Relaxed crystal structures

Ta2Be3B (Pmm2), relaxed in r2SCAN:
{"group": "Pmm2", "cell": {"a": 3.217, "b": 3.355, "c": 5.851}, "sites": [["Ta", "1a", 0, 0, 0], ["Ta", "1b", 0, 0.5, 0.4788], ["B", "1c", 0.5, 0, 0.322], ["Be", "1c", 0.5, 0, 0.6463], ["Be", "1d", 0.5, 0.5, 0.1625], ["Be", "1d", 0.5, 0.5, 0.8227]]}

TaBeB (Pmmm), relaxed in r2SCAN:
{"group": "Pmmm", "cell": {"a": 3.257, "b": 3.249, "c": 5.616}, "sites": [["Ta", "1a", 0, 0, 0], ["Ta", "1g", 0, 0.5, 0.5], ["B", "2s", 0.5, 0, 0.342], ["Be", "2t", 0.5, 0.5, 0.1741]]}
